Relaxed structures: amorphous As40S48Se12

A learned potential made each cell by melting and quenching, and DFT then relaxed it at 0 K.

A cell of the glass, with its volume free (As40S48Se12), relaxed in r2SCAN+rVV10:
100
Lattice="13.8208 0 0 0 13.8208 0 0 0 13.8208" pbc="T T T"
As 4.643 8.144 0.139
S 9.491 9.829 0.345
As 3.675 11.145 0.639
S 12.771 3.173 0.895
S 7.505 0.526 1.007
As 7.107 12.062 1.014
As 11.581 9.222 1.099
S 11.242 6.939 1.33
As 6.895 5.845 1.42
As 10.957 2.055 1.537
S 3.252 9.099 1.645
S 13.258 6.527 1.693
Se 7.902 3.669 1.94
S 1.742 0.314 2.083
S 5.157 12.102 2.116
As 0.6 12.188 2.204
S 4.867 5.299 2.344
S 1.527 4.265 2.591
As 13.082 4.498 2.733
As 7.117 8.916 2.815
S 12.32 12.818 2.831
As 8.751 12.137 2.921
S 8.011 6.844 3.123
S 8.942 9.949 3.63
As 5.819 3.835 3.833
S 4.525 1.985 3.884
Se 1.72 11.779 4.303
S 7.241 12.971 4.357
S 2.104 4.423 4.537
S 8.956 2.11 4.605
S 5.658 9.002 4.558
Se 12.568 1.86 4.73
As 1.909 6.718 4.671
As 0.747 9.63 4.834
Se 12.158 9.955 4.854
As 12.515 13.297 5.058
S 10.34 12.658 5.487
As 8.595 0.251 5.843
S 1.887 0.931 5.944
Se 5.292 4.958 5.862
As 3.854 2.013 6.105
As 10.176 3.425 6.064
S 0.107 6.741 6.084
As 6.9 9.656 6.318
S 3.261 7.292 6.414
As 0.368 2.536 6.545
S 4.976 0.053 6.553
S 8.584 4.966 6.588
S 10.025 7.937 6.773
As 6.896 3.564 7.024
S 1.172 9.982 7.014
S 5.045 10.714 7.089
As 11.977 9.105 7.156
As 1.426 7.791 7.652
S 9.938 2.081 7.878
Se 6.77 7.8 7.925
S 13.335 1.107 8.086
S 11.281 11.045 8.129
Se 12.312 4.591 8.332
S 2.267 4.009 8.448
As 5.156 0.418 8.777
As 9.024 8.145 8.775
S 5.88 4.242 8.95
S 7.393 13.719 9.013
As 11.804 2.42 9.17
As 5.427 10.64 9.292
As 7.834 11.587 9.389
S 9.317 6.067 9.726
S 12.681 8.123 9.756
As 3.193 8.956 9.781
S 0.538 11.553 9.806
S 4.263 12.47 9.851
As 2.328 2.622 10.08
As 0.044 5.155 10.179
As 12.196 10.827 10.184
As 7.309 3.517 10.535
S 4.036 7.079 10.57
S 11.673 13.124 10.689
As 0.065 13.495 10.867
S 0.29 3.115 11.108
S 6.236 1.772 11.568
S 8.02 11.726 11.65
S 3.468 3.891 11.733
As 11.68 7.709 11.656
S 7.609 8.42 11.689
Se 1.882 9.318 11.7
As 8.78 6.494 11.891
As 9.375 9.865 11.899
Se 6.665 5.21 12.103
Se 12.428 5.49 12.121
As 2.77 7.212 12.468
S 3.596 0.472 12.813
As 8.781 0.91 12.994
As 4.631 2.511 13.042
S 5.143 10.135 13.018
S 0.576 12.777 13.03
S 12.866 9.164 13.099
Se 11.108 0.399 13.636
As 1.513 0.889 13.704
Se 9.312 3.276 13.813

A cell of the glass, with its volume free (As40S48Se12), relaxed in r2SCAN+rVV10:
100
Lattice="13.9382 0 0 0 13.9382 0 0 0 13.9382" pbc="T T T"
S 8.516 5.174 0.191
S 2.051 2.801 0.4
S 0.467 10.167 0.42
As 9.881 3.436 0.603
S 10.917 8.263 0.635
Se 8.806 12.324 0.802
S 13.921 6.041 1.047
As 3.644 4.12 1.328
S 8.154 2.185 1.394
As 6.955 4.114 1.46
S 0.732 13.332 1.697
S 11.766 1.202 1.809
As 3.964 13.296 1.909
As 7.053 11.295 2.136
S 3.41 11.155 2.34
As 1.117 11.193 2.395
S 10.77 4.475 2.496
S 5.535 7.71 2.606
Se 1.955 8.252 2.682
S 5.995 13.209 2.84
S 4.327 2.612 2.894
S 11.738 11.915 2.895
As 9.691 12.909 2.989
As 12.298 2.993 3.198
As 12.972 13.795 3.187
S 12.616 8.27 3.409
As 3.686 6.746 3.518
S 8.55 11.148 3.88
As 2.55 2.759 4.285
Se 0.597 5.351 4.26
S 6.654 5.366 4.638
As 0.525 7.75 4.578
As 6.289 7.618 4.78
As 9.212 2.857 4.897
As 10.953 8.014 4.942
S 11.387 2.312 5.175
S 2.804 0.822 5.4
S 4.122 7.666 5.577
S 3.471 4.183 5.846
S 5.95 10.757 5.82
S 11.051 9.95 6.136
Se 8.185 1.081 6.179
Se 6.226 2.351 6.158
S 12.033 6.579 6.336
As 13.212 10.553 6.268
S 12.689 12.79 6.431
As 1.477 5.032 6.511
S 9.195 4.308 6.686
As 7.011 4.657 6.785
S 0.429 3.059 6.947
S 10.73 12.98 6.924
Se 3.092 11.903 7.229
Se 8.027 8.266 7.289
As 7.68 10.771 7.266
As 2.347 1.895 7.432
As 4.673 10.108 7.622
As 11.659 7.656 8.332
As 0.991 8.156 8.415
S 1.104 0.301 8.467
S 11.308 1.765 8.65
Se 13.726 10.234 8.643
S 4.629 0.457 8.987
S 6.257 10.952 9.022
As 11.086 13.519 9.15
As 2.822 13.023 9.331
S 10.111 6.395 9.412
S 13.424 6.696 9.366
S 3.809 6.751 9.45
S 4.83 3.64 9.618
As 8.598 8.072 9.611
Se 9.902 10.127 9.613
As 7.963 1.778 9.831
Se 8.834 13.464 10.011
As 2.219 7.921 10.584
As 11.428 2.716 10.703
Se 3.155 10.112 10.682
As 4.563 1.736 10.876
Se 0.892 2.323 11.069
S 9.258 3.131 11.143
As 4.415 5.306 11.111
S 6.588 5.96 11.383
S 6.645 1.313 11.617
As 6.244 8.167 11.834
S 12.424 10.211 11.836
As 10.198 10.569 11.98
S 0.552 12.86 11.984
S 11.578 0.871 12.05
As 1.307 4.111 12.621
S 11.752 5.474 12.596
As 13.768 0.933 12.74
As 9.706 8.204 12.68
As 3.6 10.095 13.122
S 5.427 11.489 13.171
S 4.494 8.016 13.316
As 13.073 11.731 13.401
As 12.761 7.354 13.475
S 4.339 13.174 13.547
S 7.674 8.553 13.598
S 5.33 3.561 13.869
As 13.126 4.214 13.91

A cell of the glass, with its volume free (As40S48Se12), relaxed in r2SCAN+rVV10:
100
Lattice="13.9569 0 0 0 13.9569 0 0 0 13.9569" pbc="T T T"
S 11.61 1.007 0.035
As 5.127 0.397 0.177
As 1.994 7.655 0.179
S 3.433 4.583 0.785
As 9.512 0.952 0.862
S 6.828 5.366 1.126
As 1.978 13.892 1.05
S 9.172 3.187 1.235
As 13.676 5.403 1.214
As 10.701 6.536 1.223
S 6.87 13.304 1.228
S 6.774 9.706 1.338
As 6.91 3.175 1.617
S 12.221 11.136 1.814
As 5.55 11.547 1.859
As 4.784 5.879 2.023
S 3.865 0.693 2.09
S 12.649 7.193 2.188
As 10.042 11.084 2.575
Se 0.441 0.547 2.768
S 1.382 11.05 2.772
S 10.211 0.295 2.937
S 13.257 3.918 2.904
As 1.265 2.787 3.082
S 9.887 8.865 3.236
As 13.289 11.459 3.765
Se 4.599 4.47 3.956
S 6.285 11.512 4.008
As 8.741 1.593 4.141
Se 2.43 7.324 4.142
As 10.181 4.664 4.275
S 5.791 7.87 4.323
S 2.549 10.721 4.422
As 6.02 13.719 4.484
S 10.341 11.635 4.757
Se 7.846 4.922 4.923
Se 13.099 9.362 5.002
S 1.152 2.39 5.314
As 0.688 6.075 5.253
As 10.716 9.447 5.292
S 10.311 2.648 5.396
As 4.328 6.479 5.354
As 7.718 7.284 5.357
S 7.96 0.151 5.7
S 11.277 5.917 5.796
As 2.627 12.442 5.94
As 2.129 4.216 6.266
S 4.689 13.507 6.323
Se 6.83 10.759 7.052
S 0.459 7.24 7.183
Se 3.274 10.675 7.429
As 13.03 12.386 7.381
S 6.902 7.058 7.471
As 10.026 5.373 7.626
Se 12.551 0.74 7.746
S 5.811 2.996 7.75
S 0.882 4.003 8.13
S 10.995 11.728 8.185
As 7.854 8.965 8.321
As 1.083 10.102 8.344
S 11.314 3.677 8.509
As 6.433 0.991 8.734
S 3.46 6.214 8.689
As 10.486 13.877 8.746
S 10.872 7.134 8.823
As 1.207 6.082 8.979
As 7.334 4.029 9.092
S 0.375 12.066 9.231
As 5.984 11.341 9.255
S 7.953 12.372 9.812
As 3.317 13.687 9.759
S 8.05 2.028 9.936
As 3.828 4.289 9.894
S 1.711 1.34 9.993
S 6.324 9.207 9.968
S 2.186 9.163 10.097
As 11.896 4.722 10.403
S 5.099 0.875 10.599
As 9.447 7.127 10.628
Se 5.924 4.955 10.878
S 11.117 13.541 10.964
Se 9.623 4.836 11.388
Se 12.877 2.808 11.469
S 2.397 4.745 11.659
S 2.701 12.708 11.719
As 0.936 0.238 11.789
As 10.842 1.604 11.941
S 11.092 8.099 11.881
As 1.078 9.84 11.975
As 7.658 12.812 12.053
S 5.808 11.48 12.376
S 0.277 7.804 12.7
S 9.009 11.182 12.894
As 3.623 6.032 13
As 7.22 9.784 13.052
S 2.872 9.621 13.34
Se 1.84 1.771 13.468
S 6.152 2.316 13.605
S 10.164 8.271 13.672
S 11.835 5.078 13.874

A cell of the glass, with its volume free (As40S48Se12), relaxed in r2SCAN+rVV10:
100
Lattice="13.9982 0 0 0 13.9982 0 0 0 13.9982" pbc="T T T"
As 0.343 12.87 0.15
Se 4.62 7.509 0.176
S 2.435 13.801 0.16
As 8.21 7.934 0.278
S 6.49 0.594 0.436
As 11.823 7.631 0.392
S 13.484 9.129 1.042
Se 2.363 3.474 1.139
Se 10.109 9.194 1.082
S 9.935 4.038 1.307
As 10.043 12.658 1.441
S 7.978 11.64 1.469
S 13.44 0.284 1.695
Se 4.931 11.592 2.103
As 6.667 13.293 2.301
Se 6.965 5.567 2.471
As 1.316 6.984 2.736
S 9.493 0.402 2.774
As 6.615 3.263 2.945
Se 2.523 9.049 3.123
As 1.583 12.05 3.33
Se 0.873 0.431 3.403
S 13.326 7.294 3.817
S 3.78 12.173 3.909
S 13.869 3.75 3.99
As 4.201 1.396 4.206
S 4.746 3.633 4.181
As 11.725 3.064 4.298
S 9.54 11.197 4.273
As 8.504 5.484 4.51
S 8.241 3.245 4.58
S 2.174 5.953 4.589
As 9.716 13.391 4.853
S 11.988 13.377 4.871
As 0.029 5.635 5.275
As 2.025 9.132 5.474
S 5.906 0.746 5.585
Se 1.106 11.429 5.576
S 2.501 1.454 5.682
As 11.198 10.426 5.684
As 12.534 1.296 5.935
Se 11.018 4.657 5.986
S 4.182 9.429 6.059
S 7.214 6.123 6.272
S 10.099 8.489 6.292
As 6.188 4.2 6.986
As 4.836 13.359 7.031
S 10.707 1.37 7.3
S 13.176 8.697 7.332
S 4.155 5.092 7.532
Se 10.369 11.542 7.671
As 3.501 1.361 7.759
As 10.863 3.449 8.137
As 3.952 8.566 8.158
As 11.144 8.511 8.34
As 7.223 10.013 8.419
S 6.63 13.705 8.387
As 12.241 12.853 8.507
S 1.701 0.261 8.593
S 0.945 6.198 8.728
S 13.04 3.374 8.772
S 2.07 9.675 8.812
S 11.154 6.267 9.069
S 6.737 4.17 9.255
As 0.322 8.317 9.271
S 5.141 10.123 9.326
Se 8.091 7.947 9.403
As 4.554 4.516 9.697
As 13.123 5.38 9.901
S 13.257 11.389 9.943
S 8.084 11.227 10.137
S 11.006 13.689 10.222
As 5.784 13.502 10.485
S 4.343 1.256 10.711
S 4.551 6.665 10.69
As 2.229 0.396 10.825
S 2.649 12.171 11.06
As 8.93 9.384 11.171
S 7.511 0.727 11.28
As 11.984 12.214 11.652
S 1.75 3.564 11.78
S 10.142 3.426 12.129
S 12.164 8.178 12.21
Se 1.426 7.652 12.31
As 5.863 6.216 12.479
As 3.495 8.866 12.512
S 13.277 13.931 12.454
S 7.296 9.331 12.732
As 13.943 9.477 12.836
S 9.465 6.612 12.895
S 5.104 4.138 13.011
As 7.637 13.255 12.999
As 3.66 12.217 13.112
As 2.962 4.86 13.255
As 8.689 4.503 13.488
S 9.79 13.83 13.469
As 0.659 2.7 13.598
As 11.361 2.833 13.986
S 13.072 4.307 13.958
S 2.609 10.372 13.982

A cell of the glass, with its volume free (As40S48Se12), relaxed in r2SCAN+rVV10:
100
Lattice="13.8434 0 0 0 13.8434 0 0 0 13.8434" pbc="T T T"
Se 9.059 4.554 0.074
S 5.76 6.59 0.06
Se 9.492 0.172 0.369
Se 0.699 3.888 0.563
As 11.226 8.272 0.628
S 2.218 10.541 0.566
As 4.195 11.681 0.642
S 12.701 12.361 0.865
S 5.661 9.995 1.078
As 8.028 12.174 1.095
S 12.474 1.687 1.253
As 8.164 2.468 1.395
S 1.961 7.145 1.385
S 11.765 6.307 1.688
S 12.951 9.307 1.681
S 3.806 2.189 1.994
As 11.327 13.721 2.057
As 3.138 5.602 2.51
Se 6.745 4.399 2.685
Se 9.492 11.013 2.679
S 4.027 12.357 2.775
As 1.109 4.199 2.914
S 6.828 0.883 2.959
As 13.01 7.521 3.11
S 2.17 2.189 3.211
As 5.423 2.394 3.605
S 9.839 3.157 3.79
As 3.788 10.379 3.932
S 8.931 6.509 4.088
S 1.553 10.131 4.08
As 1.107 12.352 4.131
Se 2.944 7.03 4.445
As 8.019 11.937 4.416
S 11.455 8.542 4.552
As 8.174 4.461 4.652
S 12.67 1.802 4.792
S 12.762 12.157 4.756
S 9.151 13.786 5.037
Se 12.354 5.25 5.139
As 11.141 3.216 5.637
As 10.554 6.851 5.687
As 4.288 5.575 5.805
As 4.188 12.093 5.796
S 2.515 4.214 6.213
S 8.277 10.663 6.239
S 2.048 12.673 6.216
As 12.719 13.836 6.25
As 3.514 2.187 6.61
As 10.302 13.489 6.937
As 10.41 10.958 6.989
S 0.324 7.158 7.319
S 5.873 0.122 7.39
As 6.181 7.879 7.395
S 8.439 2.509 7.634
S 4.129 6.864 7.649
S 4.626 10.823 7.634
S 7.601 6.138 7.725
S 5.077 3.326 7.819
As 1.344 9.067 7.946
S 1.935 1.508 8.114
S 13.225 10.206 8.334
Se 13.28 3.966 8.402
As 6.546 1.859 8.707
As 6.237 12.122 8.684
As 9.983 2.055 9.241
As 1.592 3.385 9.329
As 13.523 6.192 9.3
S 11.378 6.889 9.323
Se 9.807 10.583 9.316
As 0.213 12.031 9.386
S 12.228 13.36 9.423
S 6.29 8.516 9.583
As 7.571 6.632 9.974
S 1.767 8.377 10.086
S 9.072 0.267 10.404
S 9.108 3.611 10.627
Se 5.889 5.04 10.702
Se 4.828 12.436 10.689
As 10.597 12.405 10.677
As 2.215 10.4 10.977
S 0.665 2.297 11.101
S 3.982 1.997 11.415
As 2.171 0.636 11.461
As 5.818 0.631 11.49
As 10.845 6.65 11.52
S 0.172 11.274 11.532
As 4.555 6.56 11.96
S 12.063 4.821 12.066
S 12.27 8.164 12.433
As 10.44 3.284 12.46
S 3.255 4.931 12.818
As 6.511 9.838 12.838
S 2.664 9.27 12.912
S 8.464 11.04 13.024
Se 7.551 7.657 13.24
As 13.244 0.319 13.414
As 1.322 5.982 13.391
S 1.646 0.426 13.715
S 6.526 2.404 13.675
S 5.829 0.429 13.771

A cell of the glass, with its volume free (As40S48Se12), relaxed in r2SCAN+rVV10:
100
Lattice="13.8295 0 0 0 13.8295 0 0 0 13.8295" pbc="T T T"
S 4.205 0.883 0.193
S 6.054 5.744 0.154
As 11.729 10.353 0.157
S 8.726 3.629 0.447
S 5.176 11.525 0.515
As 6.753 9.851 0.629
As 11.384 7.08 0.711
Se 9.945 8.983 1.132
As 1.051 10.122 1.199
As 10.867 3.436 1.313
S 8.251 11.421 1.401
S 1.299 2.261 1.528
As 6.473 12.74 1.856
Se 1.348 7.856 2.043
S 12.935 10.913 1.999
Se 10.354 1.21 2.136
S 3.275 5.05 2.298
As 4.925 3.515 2.653
S 11.721 7.186 2.917
S 4.547 8.445 2.938
S 2.15 10.989 3.032
As 1.838 3.545 3.31
As 13.274 5.563 3.412
S 7.595 8.369 3.626
S 13.588 0.764 3.726
S 6.279 4.969 3.694
As 8.213 3.718 3.894
As 2.502 8.917 3.878
S 6.187 11.773 4.017
S 3.678 2.537 4.324
Se 10.831 12.504 4.319
As 11.368 0.971 4.363
S 7.361 1.709 4.571
As 5.795 9.275 4.552
S 12.088 4.152 4.742
As 9.175 9.569 4.796
As 4.195 12.842 4.78
S 0.284 6.595 5.255
S 12.958 9.979 5.392
As 0.703 13.485 5.407
Se 10.094 7.597 5.851
S 3.512 11.096 6.043
S 8.531 4.366 6.052
S 4.062 6.419 6.178
As 12.553 12.044 6.243
As 12.477 5.625 6.533
S 4.974 0.049 6.644
S 7.904 10.201 6.582
As 7.49 2.451 6.743
As 1.263 3.16 6.701
As 4.865 4.372 6.81
As 0.323 9.349 7.246
As 7.359 8.053 7.332
Se 0.29 1.061 7.373
S 9.296 1.221 7.473
As 5.003 11.818 7.683
As 10.776 2.965 7.829
As 10.529 8.975 7.848
S 13.765 4.464 8.02
Se 3.134 3.362 8.223
S 0.319 11.315 8.162
As 4.184 6.907 8.432
Se 12.512 7.895 8.639
S 5.518 8.749 8.584
S 5.85 5.353 8.654
S 9.529 4.581 8.862
S 10.944 12.663 8.902
S 8.817 8.036 9.057
S 3.478 12.421 9.217
Se 11.886 2.058 9.766
S 6.564 1.474 10.011
S 7.739 12.161 10.056
As 10.173 0.416 10.349
Se 2.063 9.322 10.415
As 11.99 11.563 10.591
S 10.348 9.968 11.025
As 3.703 11.013 11.012
As 9.863 4.158 11.069
As 6.265 13.412 11.234
Se 5.522 2.88 11.352
S 11.624 5.537 11.531
S 8.344 5.822 11.504
S 3.513 5.918 11.542
As 3.321 0.542 11.92
As 13.146 3.908 11.879
As 8.761 11.244 11.941
S 11.379 13.233 12.023
S 1.427 1.792 12.142
As 5.44 6.977 12.157
S 2.277 12.351 12.217
As 2.319 7.735 12.294
S 7.305 9.551 12.274
S 7.583 0.373 12.963
Se 11.959 2.333 13.337
S 4.189 8.497 13.339
S 0.609 5.026 13.373
S 12.882 8.478 13.394
As 6.149 1.985 13.58
As 2.24 3.377 13.621
As 8.35 5.818 13.768
